Relaxed point defects in HgZn3Te4 (P-43m)

Each is one defect in a periodic cell, named by the atoms that it adds and removes. Nearby atoms may have rearranged, and its site needn't be the most stable one. Unless it was free, the lattice is the bulk crystal's, which may come from another functional.

Hg in place of one Te atom (Hg7Te23Zn18, charge +2), relaxed in r2SCAN+rVV10:
48
Lattice="-6.1913 -6.1913 6.1913 -6.1913 6.1913 6.1913 -6.1913 0 -12.3827" pbc="T T T"
Te -7.823 -1.599 -10.713
Te -7.83 1.557 -7.756
Zn -9.054 -2.85 -6.454
Zn -9.305 3.077 -6.159
Hg -6.152 -0.012 -6.142
Te -10.787 1.614 -4.585
Hg -10.721 -4.518 -4.513
Te -7.818 -1.632 -4.548
Zn -9.287 0.046 -3.116
Zn -3.09 0 -3.08
Zn -12.374 3.081 -3.109
Zn -6.183 3.072 -3.076
Zn -12.666 -2.854 -2.84
Te -7.798 -4.553 -1.617
Te -16.895 -1.609 -1.628
Te -10.718 -1.649 -1.65
Te -4.57 -1.615 -1.621
Te -13.968 1.57 -1.632
Te -7.804 1.61 -1.612
Te -10.795 4.556 -1.595
Zn -9.296 -3.129 0.04
Hg -12.307 -0.01 -0.011
Hg -6.197 -0.031 -0.026
Zn -9.253 3.091 0.016
Te -10.772 -4.591 1.634
Te -13.952 -1.628 1.571
Te -7.822 -1.605 1.596
Te -10.747 1.604 1.598
Te -4.614 1.618 1.59
Te -7.804 4.599 1.62
Zn -6.212 -3.105 3.029
Zn -9.279 0.004 3.101
Zn -3.15 0.048 3.075
Zn -12.334 3.068 3.079
Zn -6.195 3.103 3.085
Zn -15.223 -0.243 3.333
Te -4.634 -1.599 4.543
Te -7.8 -4.529 4.583
Te -10.762 -1.612 4.559
Te -7.801 1.632 4.572
Hg -6.401 5.96 5.969
Zn -9.331 -3.105 6.193
Hg -12.369 -0.045 6.18
Hg -6.2 0.036 6.174
Zn -9.28 3.097 6.181
Te -7.829 -1.586 7.759
Te -10.789 1.626 7.77
Zn -9.314 0.048 9.234

Hg in place of one Te atom (Hg7Te23Zn18, charge -2), relaxed in r2SCAN+rVV10:
48
Lattice="-6.1913 -6.1913 6.1913 -6.1913 6.1913 6.1913 -6.1913 0 -12.3827" pbc="T T T"
Te -7.582 -1.334 -10.937
Te -7.978 1.597 -7.713
Zn -9.563 -3.589 -6.386
Hg -12.365 -0.115 -6.171
Hg -6.319 -0.069 -6.183
Zn -9.446 3.182 -6.207
Hg -12.053 -4.582 -5.959
Te -7.943 -1.785 -4.667
Te -10.789 1.597 -4.579
Hg -10.205 -4.587 -3.95
Zn -12.613 -3.6 -3.395
Zn -3.135 -0.076 -3.164
Zn -12.407 3.202 -3.231
Zn -6.251 -3.086 -3.1
Zn -9.329 -0.121 -3.136
Zn -6.205 3.035 -3.138
Zn -15.51 -0.062 -2.998
Te -10.891 -1.786 -1.775
Te -7.84 1.546 -1.66
Te -13.866 1.599 -1.733
Te -4.577 -1.635 -1.604
Te -10.759 4.559 -1.571
Te -7.598 -4.583 -1.379
Te -17.141 -1.37 -1.401
Zn -9.352 -3.078 -0.071
Hg -12.314 -0.068 -0.092
Hg -6.153 0.043 0.004
Zn -9.292 3.036 -0.005
Te -10.799 -4.623 1.561
Te -13.957 -1.641 1.593
Te -7.883 -1.546 1.553
Te -10.807 1.606 1.616
Te -4.575 1.674 1.63
Te -7.774 4.507 1.618
Zn -6.281 -3.039 3.035
Zn -3.057 -0.047 3.015
Zn -9.29 0.067 3.123
Zn -6.101 3.17 3.24
Zn -15.119 -0.173 3.424
Te -7.898 -4.576 4.467
Te -10.815 -1.594 4.528
Te -4.577 -1.614 4.485
Te -7.778 1.626 4.636
Zn -9.321 -3.083 6.108
Zn -9.141 3.218 6.292
Hg -12.184 -0.038 6.409
Te -7.904 -1.628 7.808
Te -10.665 1.712 7.897

Hg in place of one Te atom (Hg7Te23Zn18, charge -4), relaxed in r2SCAN+rVV10:
48
Lattice="-6.1913 -6.1913 6.1913 -6.1913 6.1913 6.1913 -6.1913 0 -12.3827" pbc="T T T"
Te -7.825 1.526 -7.818
Zn -9.73 -3.56 -6.345
Zn -9.323 3.02 -6.313
Hg -12.298 -0.074 -6.194
Hg -6.167 -0.015 -6.057
Hg -11.521 -5.618 -5.75
Te -7.878 -1.675 -4.674
Te -13.81 4.692 -4.741
Te -10.766 1.6 -4.579
Hg -10.279 -3.948 -3.881
Zn -12.505 -3.158 -3.161
Zn -6.165 3.046 -3.16
Zn -9.298 -0.091 -3.108
Zn -2.99 -0.002 -3.086
Zn -12.465 3.076 -3.133
Zn -6.317 -3.014 -3.027
Te -7.942 -4.643 -1.746
Te -14.005 1.551 -1.679
Te -4.556 -1.616 -1.613
Te -7.81 1.583 -1.631
Te -10.833 4.464 -1.562
Te -10.905 -1.481 -1.514
Zn -9.291 -3.043 -0.125
Hg -6.171 -0.002 -0.005
Zn -9.316 3.051 0.024
Hg -12.428 0.133 0.158
Te -7.753 4.562 1.549
Te -10.64 -4.558 1.613
Te -14.001 -1.736 1.559
Te -7.839 -1.593 1.588
Te -4.541 1.621 1.566
Te -10.775 1.684 1.769
Zn -16.056 -0.276 2.541
Zn -3.013 -0.064 2.967
Zn -6.277 -3.1 3.122
Zn -9.308 -0.022 3.144
Zn -6.182 3.065 3.059
Te -4.563 -1.588 4.454
Te -10.824 -1.623 4.582
Te -7.795 1.594 4.602
Te -4.68 4.546 4.579
Te -7.675 -4.709 4.671
Zn -9.249 -3.152 6.056
Hg -12.392 0.246 6.134
Zn -9.216 3.153 6.271
Te -7.873 -1.607 7.733
Te -10.724 1.674 7.88
Zn -9.335 -0.1 9.305

Hg in place of one Te atom (Hg7Te23Zn18, charge -1, atomic moments summing to 0.5 μB), relaxed in r2SCAN+rVV10:
48
Lattice="-6.1913 -6.1913 6.1913 -6.1913 6.1913 6.1913 -6.1913 0 -12.3827" pbc="T T T"
Te -7.966 1.58 -7.741
Zn -9.212 -2.992 -6.423
Hg -6.147 0.081 -6.234
Zn -9.422 3.183 -6.235
Hg -12.417 -0.026 -6.149
Hg -12.664 -4.911 -5.037
Hg -9.858 -4.755 -4.707
Te -7.763 -1.599 -4.647
Te -10.764 1.601 -4.597
Zn -9.305 -0.067 -3.154
Zn -12.394 3.131 -3.214
Zn -12.686 -3.144 -3.14
Zn -3.029 -0.051 -3.065
Zn -6.138 2.986 -3.106
Te -10.828 -1.778 -1.776
Te -13.924 1.606 -1.736
Te -7.748 -4.621 -1.576
Te -4.59 -1.635 -1.627
Te -7.82 1.544 -1.634
Te -10.785 4.506 -1.576
Te -17.172 -1.362 -1.344
Zn -9.289 -3.107 -0.054
Hg -12.387 -0.078 -0.097
Hg -6.144 0.018 0.029
Zn -9.274 3.033 0.021
Te -10.678 -4.621 1.614
Te -13.897 -1.756 1.578
Te -7.834 -1.601 1.572
Te -10.8 1.548 1.584
Te -4.563 1.667 1.629
Te -7.77 4.524 1.618
Zn -3.106 -0.078 3.017
Zn -6.283 -3.142 3.075
Zn -9.288 -0.002 3.101
Zn -12.398 3.068 3.063
Zn -15.313 -0.25 3.229
Zn -6.075 3.199 3.217
Te -4.664 -1.588 4.512
Te -7.729 -4.676 4.63
Te -10.797 -1.618 4.55
Te -7.781 1.62 4.561
Zn -9.284 -3.128 6.084
Zn -9.222 3.129 6.194
Hg -12.317 -0.005 6.272
Te -7.706 4.682 7.685
Te -7.983 -1.529 7.793
Te -10.744 1.671 7.822
Zn -9.44 -0.025 9.402

Hg in place of one Te atom (Hg7Te23Zn18, charge -3, atomic moments summing to 0.5 μB), relaxed in r2SCAN+rVV10:
48
Lattice="-6.1913 -6.1913 6.1913 -6.1913 6.1913 6.1913 -6.1913 0 -12.3827" pbc="T T T"
Te -7.772 1.531 -7.813
Zn -9.831 -3.466 -6.377
Zn -9.288 3.021 -6.293
Hg -12.31 -0.045 -6.224
Hg -6.174 -0.048 -6.048
Te -13.775 4.7 -4.778
Te -7.911 -1.698 -4.66
Te -10.767 1.602 -4.588
Hg -10.383 -3.95 -3.877
Zn -9.294 -0.072 -3.122
Zn -12.49 3.066 -3.149
Zn -6.17 3.063 -3.148
Zn -6.3 -3.018 -3.034
Zn -2.989 0.031 -3.049
Zn -12.485 -2.957 -2.949
Te -7.939 -4.635 -1.746
Te -14.078 1.584 -1.684
Te -4.552 -1.61 -1.619
Te -7.793 1.576 -1.635
Te -10.863 4.411 -1.527
Te -10.864 -1.421 -1.441
Zn -9.271 -3.07 -0.096
Hg -6.168 -0.022 0.002
Zn -9.281 3.028 0.027
Hg -12.532 0.165 0.156
Hg -17.493 0.454 0.332
Te -10.668 -4.569 1.614
Te -14.038 -1.701 1.605
Te -7.833 -1.61 1.599
Te -4.537 1.617 1.559
Te -7.775 4.582 1.559
Te -10.791 1.663 1.731
Zn -16.164 -0.319 2.614
Zn -2.962 -0.045 2.926
Zn -6.207 3.045 3.034
Zn -6.263 -3.119 3.116
Zn -9.315 -0.025 3.129
Te -4.566 -1.537 4.403
Te -4.635 4.49 4.525
Te -10.793 -1.639 4.588
Te -7.812 1.597 4.587
Te -7.618 -4.721 4.701
Zn -9.217 -3.174 6.071
Hg -12.41 0.167 6.107
Zn -9.219 3.158 6.261
Te -7.819 -1.619 7.737
Te -10.752 1.647 7.827
Zn -9.333 -0.1 9.261

Zn in place of one Te atom (Hg6Te23Zn19, charge +2), relaxed in r2SCAN+rVV10:
48
Lattice="-6.1913 -6.1913 6.1913 -6.1913 6.1913 6.1913 -6.1913 0 -12.3827" pbc="T T T"
Te -7.835 -1.612 -10.7
Te -7.821 1.571 -7.765
Zn -9.068 -2.871 -6.408
Hg -6.166 -0.015 -6.169
Zn -9.301 3.082 -6.159
Te -10.791 1.609 -4.594
Te -7.817 -1.628 -4.517
Zn -10.279 -4.053 -3.992
Zn -3.106 0.021 -3.084
Zn -9.299 0.062 -3.099
Zn -12.362 3.085 -3.108
Zn -6.194 3.095 -3.065
Zn -12.56 -2.944 -2.911
Te -7.784 -4.564 -1.585
Te -16.892 -1.618 -1.638
Te -10.73 -1.62 -1.61
Te -4.566 -1.616 -1.619
Te -13.967 1.584 -1.625
Te -7.801 1.616 -1.603
Te -10.787 4.575 -1.606
Hg -12.37 0.004 0.036
Hg -6.208 -0.048 -0.028
Zn -9.26 3.103 0.009
Zn -9.295 -3.124 0.054
Te -10.801 -4.583 1.632
Te -13.993 -1.614 1.606
Te -7.811 -1.615 1.618
Te -10.745 1.605 1.596
Te -4.618 1.606 1.582
Te -7.823 4.591 1.638
Zn -6.188 -3.106 3.06
Zn -9.267 0.014 3.101
Zn -3.151 0.053 3.085
Zn -12.328 3.056 3.098
Zn -6.186 3.09 3.08
Zn -15.326 -0.124 3.255
Te -7.807 -4.529 4.582
Te -10.746 -1.611 4.557
Te -4.619 -1.593 4.571
Te -7.797 1.633 4.582
Hg -6.474 5.88 5.908
Zn -9.323 -3.103 6.207
Hg -12.349 -0.094 6.219
Hg -6.223 0.016 6.186
Zn -9.284 3.093 6.19
Te -7.811 -1.61 7.788
Te -10.787 1.621 7.778
Zn -9.301 0.048 9.242

Zn in place of one Te atom (Hg6Te23Zn19, charge -2), relaxed in r2SCAN+rVV10:
48
Lattice="-6.1913 -6.1913 6.1913 -6.1913 6.1913 6.1913 -6.1913 0 -12.3827" pbc="T T T"
Te -7.584 -1.354 -10.91
Te -7.982 1.578 -7.7
Zn -9.456 -3.595 -6.225
Hg -12.358 -0.126 -6.172
Hg -6.282 -0.106 -6.229
Zn -9.435 3.175 -6.196
Hg -11.914 -4.632 -6
Te -7.935 -1.782 -4.653
Te -10.801 1.595 -4.568
Zn -10.427 -4.479 -3.965
Zn -12.614 -3.585 -3.367
Zn -12.409 3.196 -3.183
Zn -6.236 -3.095 -3.094
Zn -9.332 -0.108 -3.126
Zn -3.115 -0.062 -3.143
Zn -6.207 3.038 -3.135
Zn -15.523 -0.063 -2.988
Te -10.862 -1.795 -1.766
Te -7.835 1.548 -1.651
Te -13.879 1.581 -1.696
Te -4.568 -1.636 -1.601
Te -10.711 4.595 -1.632
Te -7.645 -4.594 -1.446
Te -17.142 -1.387 -1.393
Zn -9.33 -3.096 -0.057
Hg -12.304 -0.1 -0.077
Hg -6.157 0.03 0.012
Zn -9.297 3.068 -0.018
Te -10.801 -4.636 1.567
Te -13.968 -1.637 1.6
Te -7.867 -1.565 1.575
Te -10.795 1.607 1.604
Te -4.58 1.652 1.647
Te -7.768 4.523 1.618
Zn -3.068 -0.082 3.043
Zn -6.265 -3.049 3.072
Zn -9.288 0.061 3.124
Zn -15.274 0.041 3.158
Zn -6.111 3.165 3.235
Te -7.866 -4.585 4.531
Te -4.55 -1.661 4.541
Te -10.813 -1.601 4.537
Te -7.776 1.619 4.645
Zn -9.328 -3.084 6.135
Zn -9.143 3.211 6.303
Hg -12.224 -0.003 6.357
Te -7.897 -1.637 7.827
Te -10.678 1.699 7.894

Zn in place of one Te atom (Hg6Te23Zn19, charge -4), relaxed in r2SCAN+rVV10:
48
Lattice="-6.1913 -6.1913 6.1913 -6.1913 6.1913 6.1913 -6.1913 0 -12.3827" pbc="T T T"
Te -7.848 1.587 -7.857
Zn -9.349 3.071 -6.309
Zn -9.713 -3.506 -6.223
Hg -12.362 -0.097 -6.183
Hg -6.214 0.023 -6.162
Hg -11.615 -5.398 -5.472
Te -7.843 -1.635 -4.662
Te -13.834 4.69 -4.738
Te -10.777 1.59 -4.595
Zn -10.088 -3.994 -3.899
Zn -12.38 -3.471 -3.479
Zn -6.192 3.058 -3.173
Zn -9.298 -0.079 -3.108
Zn -3.014 0.033 -3.086
Zn -12.487 3.056 -3.148
Zn -6.285 -3.016 -3.048
Zn -15.535 -0.115 -3.032
Te -7.898 -4.626 -1.712
Te -10.876 -1.602 -1.631
Te -4.556 -1.606 -1.611
Te -14.031 1.57 -1.645
Te -7.818 1.596 -1.627
Te -10.841 4.476 -1.593
Zn -9.282 -3.038 -0.108
Hg -12.363 0.033 0.027
Hg -6.181 0.004 0.002
Zn -9.336 3.066 0.011
Te -10.686 -4.567 1.584
Te -14.009 -1.698 1.556
Te -7.828 -1.604 1.606
Te -4.545 1.622 1.574
Te -7.781 4.549 1.576
Te -10.798 1.651 1.71
Zn -15.991 -0.17 2.62
Zn -3.027 -0.08 3.001
Zn -6.259 -3.133 3.132
Zn -9.307 -0.006 3.129
Zn -6.131 3.103 3.099
Te -4.574 -1.608 4.489
Te -10.829 -1.62 4.566
Te -7.792 1.602 4.586
Te -7.687 -4.712 4.678
Te -4.749 4.641 4.673
Zn -9.252 -3.133 6.061
Hg -12.41 0.17 6.171
Zn -9.217 3.142 6.263
Te -7.88 -1.642 7.776
Te -10.727 1.64 7.853

Zn in place of one Te atom (Hg6Te23Zn19, charge +1, atomic moments summing to 0.5 μB), relaxed in r2SCAN+rVV10:
48
Lattice="-6.1913 -6.1913 6.1913 -6.1913 6.1913 6.1913 -6.1913 0 -12.3827" pbc="T T T"
Te -7.829 -1.596 -10.658
Zn -9.346 0.022 -9.197
Te -7.839 1.604 -7.751
Te -10.765 -1.688 -7.713
Zn -9.128 -3.133 -6.21
Hg -6.184 -0.033 -6.207
Zn -9.294 3.085 -6.143
Te -10.789 1.611 -4.58
Te -7.81 -1.612 -4.541
Zn -10.655 -4.376 -4.353
Zn -12.469 -3.169 -3.131
Zn -9.314 0.026 -3.078
Zn -3.099 0.048 -3.069
Zn -12.314 3.12 -3.076
Zn -6.176 3.072 -3.072
Te -10.769 -1.672 -1.667
Te -10.71 4.674 -1.676
Te -7.792 -4.54 -1.611
Te -16.894 -1.57 -1.59
Te -4.552 -1.592 -1.593
Te -13.908 1.597 -1.618
Te -7.809 1.618 -1.599
Zn -9.301 -3.083 0.019
Hg -12.285 -0.034 -0.013
Hg -6.206 -0.018 0.008
Zn -9.255 3.153 -0.005
Te -10.783 -4.587 1.607
Te -13.93 -1.627 1.579
Te -7.825 -1.598 1.638
Te -4.599 1.606 1.642
Te -10.756 1.654 1.59
Te -7.805 4.616 1.653
Zn -15.305 0.015 3.034
Zn -6.187 -3.078 3.093
Zn -9.281 0.062 3.105
Zn -12.347 3.11 3.108
Zn -6.175 3.12 3.116
Te -7.814 -4.502 4.62
Te -10.759 -1.593 4.563
Te -7.777 1.638 4.613
Hg -6.44 5.958 5.999
Zn -9.335 -3.057 6.241
Hg -12.383 -0.034 6.186
Hg -6.214 -0.038 6.211
Zn -9.267 3.106 6.218
Te -7.844 -1.594 7.839
Te -10.796 1.638 7.798
Zn -9.284 0.089 9.279

Zn in place of one Te atom (Hg6Te23Zn19, charge -1, atomic moments summing to 0.5 μB), relaxed in r2SCAN+rVV10:
48
Lattice="-6.1913 -6.1913 6.1913 -6.1913 6.1913 6.1913 -6.1913 0 -12.3827" pbc="T T T"
Te -7.551 -1.358 -10.958
Te -7.899 1.581 -7.725
Te -10.853 4.65 -7.715
Hg -11.287 -5.069 -6.476
Zn -9.421 -3.24 -6.409
Hg -12.36 -0.054 -6.196
Hg -6.298 -0.124 -6.183
Zn -9.36 3.126 -6.173
Te -8.004 -1.797 -4.611
Te -4.644 1.536 -4.583
Te -10.8 1.606 -4.572
Zn -10.728 -4.546 -3.984
Zn -12.441 3.188 -3.204
Zn -6.263 -3.119 -3.056
Zn -9.355 -0.053 -3.109
Zn -3.103 -0.016 -3.072
Zn -6.22 3.053 -3.103
Zn -12.466 -3.176 -3.021
Te -13.928 1.593 -1.72
Te -10.83 -1.626 -1.571
Te -4.594 -1.64 -1.594
Te -7.835 1.555 -1.62
Te -10.788 4.521 -1.571
Te -7.78 -4.618 -1.508
Zn -9.345 -3.125 0.022
Hg -12.408 0.028 0.035
Hg -6.174 0 0.025
Zn -9.293 3.05 0.026
Te -14.013 -1.615 1.64
Te -7.868 -1.598 1.604
Te -4.585 1.648 1.632
Te -7.806 4.566 1.617
Te -10.798 1.619 1.667
Zn -3 -0.03 2.969
Zn -6.293 -3.102 3.091
Zn -9.308 0.009 3.145
Zn -15.47 -0.028 3.177
Zn -6.201 3.113 3.153
Te -4.588 -1.553 4.448
Te -7.754 -4.67 4.629
Te -10.783 -1.65 4.579
Te -7.819 1.617 4.633
Zn -9.258 -3.147 6.15
Hg -12.279 -0.004 6.278
Zn -9.167 3.214 6.303
Te -7.799 -1.662 7.791
Te -10.715 1.669 7.862
Zn -9.293 -0.092 9.29

Zn in place of one Te atom (Hg6Te23Zn19, charge -3, atomic moments summing to 0.6 μB), loosely relaxed in r2SCAN+rVV10:
48
Lattice="-6.1913 -6.1913 6.1913 -6.1913 6.1913 6.1913 -6.1913 0 -12.3827" pbc="T T T"
Te -7.611 -1.421 -10.936
Te -7.911 1.578 -7.779
Zn -9.632 -3.61 -6.334
Zn -9.389 3.13 -6.252
Hg -12.345 -0.132 -6.176
Hg -6.291 -0.075 -6.139
Hg -11.941 -5.038 -5.781
Te -7.931 -1.76 -4.655
Te -10.78 1.588 -4.587
Zn -10.227 -4.213 -4.053
Zn -12.471 -3.559 -3.405
Zn -12.431 3.141 -3.186
Zn -6.231 3.061 -3.177
Zn -6.274 -3.063 -3.069
Zn -9.317 -0.113 -3.118
Zn -3.108 -0.022 -3.146
Zn -15.499 -0.099 -3.035
Te -10.875 -1.724 -1.704
Te -13.924 1.568 -1.702
Te -7.837 1.57 -1.654
Te -4.572 -1.625 -1.615
Te -10.783 4.551 -1.607
Te -7.726 -4.617 -1.505
Zn -9.318 -3.074 -0.068
Hg -12.314 -0.056 -0.027
Hg -6.169 0.027 -0.008
Zn -9.324 3.061 -0.016
Te -10.772 -4.599 1.565
Te -14.023 -1.626 1.591
Te -7.856 -1.564 1.572
Te -4.559 1.64 1.6
Te -7.789 4.521 1.599
Te -10.804 1.634 1.655
Zn -3.044 -0.075 3.018
Zn -6.27 -3.085 3.058
Zn -15.52 0.03 3.081
Zn -9.298 0.044 3.122
Zn -6.111 3.128 3.167
Te -7.823 -4.632 4.524
Te -4.569 -1.652 4.486
Te -10.818 -1.619 4.529
Te -7.768 1.604 4.615
Te -4.742 4.73 4.721
Zn -9.289 -3.111 6.082
Hg -12.283 0.017 6.294
Zn -9.176 3.173 6.26
Te -7.871 -1.67 7.785
Te -10.688 1.666 7.861

Te in place of one Zn atom (Hg12Te49Zn35, charge +2), relaxed in r2SCAN+rVV10:
96
Lattice="6.1913 12.3827 6.1913 6.1913 6.1913 -12.3827 -6.1913 12.3827 -6.1913" pbc="T T T"
Te 4.549 13.999 -14.011
Te 1.623 16.94 -14.005
Zn 3.117 15.48 -12.365
Hg 0.11 18.497 -12.289
Zn 3.194 21.596 -12.315
Te 4.421 10.946 -10.944
Te 1.605 14.003 -10.787
Te -1.624 16.945 -10.773
Te 4.581 16.97 -10.774
Te 4.611 23.173 -10.765
Te 1.633 20.201 -10.737
Te 6.189 9.255 -9.288
Zn 0.009 15.488 -9.301
Zn 6.192 15.505 -9.295
Zn 3.114 18.563 -9.264
Zn 6.196 21.65 -9.296
Zn 3.102 24.747 -9.267
Zn 6.198 27.841 -9.298
Zn 3.018 12.451 -9.209
Zn 0.015 21.678 -9.248
Te 1.584 10.767 -7.802
Te -1.596 13.983 -7.846
Te 4.57 14.029 -7.813
Te 1.61 16.955 -7.812
Te 7.804 16.965 -7.806
Te 4.58 20.193 -7.812
Te 1.617 23.156 -7.787
Te 7.78 23.166 -7.825
Te 4.575 26.387 -7.816
Te 4.377 7.623 -7.608
Te 7.964 10.944 -7.636
Zn -2.999 15.546 -6.279
Zn 9.192 21.594 -6.264
Hg 0.006 12.419 -6.184
Zn 3.076 15.49 -6.18
Zn 9.274 15.475 -6.208
Hg 0.027 18.597 -6.214
Hg 6.162 18.556 -6.215
Zn 3.097 21.658 -6.196
Hg 6.174 24.774 -6.201
Zn 2.999 9.365 -6.095
Hg 6.094 12.497 -6.084
Te -4.377 13.809 -4.776
Te 1.585 7.784 -4.558
Te -1.575 10.74 -4.608
Te 1.627 13.991 -4.57
Te 10.772 16.946 -4.583
Te -1.575 16.959 -4.599
Te 4.578 16.954 -4.584
Te 1.628 20.179 -4.583
Te 7.774 20.174 -4.588
Te 4.581 23.151 -4.598
Te 4.582 10.762 -4.549
Te 7.832 14.006 -4.548
Zn 9.187 18.487 -3.163
Zn -3 18.636 -3.176
Zn 3.116 6.196 -3.102
Zn 0 9.282 -3.076
Zn 3.084 12.377 -3.07
Zn 0.027 15.477 -3.096
Zn 6.165 15.466 -3.094
Zn 3.094 18.558 -3.105
Zn 0.014 21.669 -3.129
Zn 6.165 21.67 -3.108
Zn 3.097 24.758 -3.126
Zn -2.994 12.294 -3.041
Te 1.619 4.565 -1.647
Te 4.58 7.803 -1.62
Te 1.609 10.757 -1.605
Te -1.585 13.986 -1.621
Te 4.564 13.991 -1.614
Te 7.767 16.938 -1.596
Te 1.617 16.957 -1.614
Te -1.591 20.207 -1.612
Te 4.567 20.187 -1.634
Te 1.636 23.132 -1.641
Hg 0.118 6.298 -0.104
Zn 3.122 9.302 -0.01
Hg 0.027 12.375 0.015
Hg 6.186 12.396 -0.009
Zn 3.086 15.469 -0.002
Zn 9.28 15.466 -0.008
Hg 0.026 18.584 -0.015
Hg 6.164 18.59 -0.012
Zn 3.102 21.654 -0.011
Te 1.632 7.833 1.621
Te 4.593 10.772 1.603
Te 1.623 13.992 1.616
Te 7.806 13.991 1.606
Te 4.575 16.959 1.595
Te 1.624 20.189 1.608
Zn 3.096 12.363 3.076
Zn 6.187 15.48 3.054
Zn 3.097 18.559 3.071
Te 4.569 14.007 4.544
Hg 6.112 12.297 6.079

Te in place of one Hg atom (Hg11Te49Zn36, charge +2), relaxed in r2SCAN+rVV10:
96
Lattice="6.1913 12.3827 6.1913 6.1913 6.1913 -12.3827 -6.1913 12.3827 -6.1913" pbc="T T T"
Te 1.693 20.281 -16.878
Zn 0.063 15.421 -15.412
Te 4.573 14.013 -13.995
Te 1.612 16.962 -13.963
Te 4.579 20.197 -13.991
Te 4.573 26.361 -13.998
Hg 0.014 12.401 -12.374
Zn -3.074 15.502 -12.376
Zn 3.114 15.479 -12.356
Hg 0.01 18.593 -12.352
Zn 3.097 21.665 -12.361
Te 6.192 30.934 -12.374
Zn 3.042 9.352 -12.305
Te 4.588 10.807 -10.769
Te 1.626 13.994 -10.76
Te 7.81 14.007 -10.758
Te -1.601 16.966 -10.768
Te 4.585 16.969 -10.761
Te 1.622 20.189 -10.755
Te 4.587 23.153 -10.772
Zn -3.028 12.462 -9.357
Zn -0.004 9.307 -9.271
Zn 3.09 12.389 -9.259
Zn 9.272 12.375 -9.3
Zn 0.018 15.49 -9.298
Zn 6.18 15.472 -9.288
Zn 3.09 18.563 -9.281
Zn -0.002 21.664 -9.287
Zn 6.179 21.66 -9.285
Zn 3.093 24.746 -9.29
Zn 3.024 6.272 -9.216
Zn 6.123 9.355 -9.218
Te 4.572 7.813 -7.773
Te 1.614 10.768 -7.796
Te 7.812 10.77 -7.791
Te -1.588 14.002 -7.807
Te 4.573 14.005 -7.8
Te 1.615 16.957 -7.797
Te 7.784 16.965 -7.796
Te 4.566 20.192 -7.81
Te 1.61 23.149 -7.809
Te 7.801 23.147 -7.805
Te 4.568 26.368 -7.802
Zn -3.029 15.547 -6.255
Hg 0.012 6.209 -6.183
Zn 3.086 9.307 -6.162
Hg 0.036 12.399 -6.188
Hg 6.167 12.389 -6.197
Zn 9.227 15.422 -6.24
Zn 3.089 15.474 -6.185
Hg -0.001 18.581 -6.221
Hg 6.155 18.581 -6.199
Zn 3.085 21.668 -6.203
Zn -3.035 9.232 -6.129
Te 1.62 7.803 -4.566
Te -1.584 10.775 -4.584
Te 4.589 10.772 -4.573
Te 1.624 13.995 -4.567
Te 7.797 13.984 -4.571
Te -1.601 16.966 -4.574
Te 4.575 16.96 -4.583
Te 1.618 20.175 -4.584
Te 7.772 20.193 -4.578
Te 4.575 23.152 -4.591
Te 10.661 16.873 -4.46
Zn -0.054 21.614 -3.155
Zn 0.079 3.161 -3.15
Zn -3.069 6.184 -3.071
Zn 3.122 6.2 -3.101
Zn 0.01 9.279 -3.085
Zn 3.099 12.371 -3.097
Zn 0.009 15.468 -3.1
Zn 6.174 15.477 -3.103
Zn 3.091 18.554 -3.098
Zn -3.036 12.317 -3.035
Te 1.726 23.066 -1.722
Te 1.616 4.614 -1.605
Te 4.575 7.815 -1.612
Te 1.615 10.769 -1.614
Te 4.569 14.001 -1.623
Te 1.608 16.954 -1.61
Te 7.794 16.956 -1.614
Te 4.577 20.176 -1.623
Hg 0.004 6.241 0
Zn 3.083 9.283 -0.004
Hg 0.002 12.362 -0.005
Hg 6.187 12.39 -0.043
Zn 3.093 15.471 -0.009
Hg 0.003 18.562 -0.004
Te 4.587 10.776 1.588
Te 1.607 13.998 1.609
Te 7.804 14.002 1.58
Te 4.58 16.955 1.608
Te 1.621 20.162 1.621
Zn 3.045 12.321 3.043
Te 4.503 14.097 4.501
